Relaxed structures: I4/mmm In(101) on P63/mmc V2AlC(0001)

3 cells of In(101) on 4 of V2AlC(0001), with [13-1] along [11-20]; the film is strained by +0.5% and −0.1% in the plane and −0.2% along its normal. The learned potential PET-MAD placed the film on the substrate, for up to three pairs of terminations. DFT then relaxed up to 6 Å on each side of the interface, with the rest of the substrate held and the rest of the film rigid, and the same atoms of each slab alone.

The interface (Al8C8In15V16), relaxed in r2SCAN+rVV10:
47
Lattice="5.7595 0 0 -2.8797 4.9878 0 0 0 38.4" pbc="T T F"
Al 0.002 1.667 7.248
Al 2.881 1.667 7.248
Al -1.438 4.161 7.248
Al 1.441 4.161 7.248
V 1.441 0.833 9.452
V 4.32 0.833 9.452
V 0.001 3.327 9.452
V 2.881 3.327 9.452
C 0 0.004 10.576
C 2.88 0.004 10.576
C -1.44 2.497 10.576
C 1.44 2.497 10.576
V 0 1.665 11.708
V 2.88 1.665 11.708
V -1.44 4.159 11.708
V 1.44 4.159 11.708
Al 1.44 0.831 13.856
Al 4.32 0.831 13.856
Al 0 3.325 13.856
Al 2.88 3.325 13.856
V -0.002 1.662 16.016
V 2.874 1.654 16.017
V 1.443 4.15 16.015
V -1.442 4.15 16.009
C 0.009 0.022 17.14
C 4.291 2.479 17.147
C 0.016 4.959 17.141
C 1.441 2.488 17.181
V 1.486 0.807 18.232
V -0.039 3.286 18.223
V 2.875 3.372 18.225
V 4.314 0.816 18.266
In 0.278 0.918 20.621
In 3.303 2.254 20.628
In 0.615 4.203 20.642
In 2.184 0.688 23.229
In -0.514 2.477 23.232
In 2.388 3.925 23.235
In 2.27 0.664 26.25
In -0.609 2.326 26.25
In 2.27 3.989 26.25
In 4.203 0.638 28.87
In 1.323 2.3 28.87
In -1.557 3.963 28.87
In 0.375 0.63 31.57
In 3.255 2.293 31.57
In 0.375 3.956 31.57

The strained slab of I4/mmm In(101) alone (In15), relaxed in r2SCAN+rVV10:
15
Lattice="5.7595 0 0 -2.8797 4.9878 0 0 0 24" pbc="T T F"
In 0.438 0.866 6.52
In 3.317 2.529 6.521
In 0.437 4.191 6.521
In 2.314 0.783 9.3
In -0.565 2.446 9.3
In 2.314 4.109 9.3
In 4.283 0.893 11.987
In 1.403 2.556 11.987
In -1.476 4.218 11.987
In 0.456 0.867 14.607
In 3.336 2.529 14.607
In 0.456 4.192 14.607
In 2.388 0.86 17.308
In -0.492 2.522 17.308
In 2.388 4.185 17.308
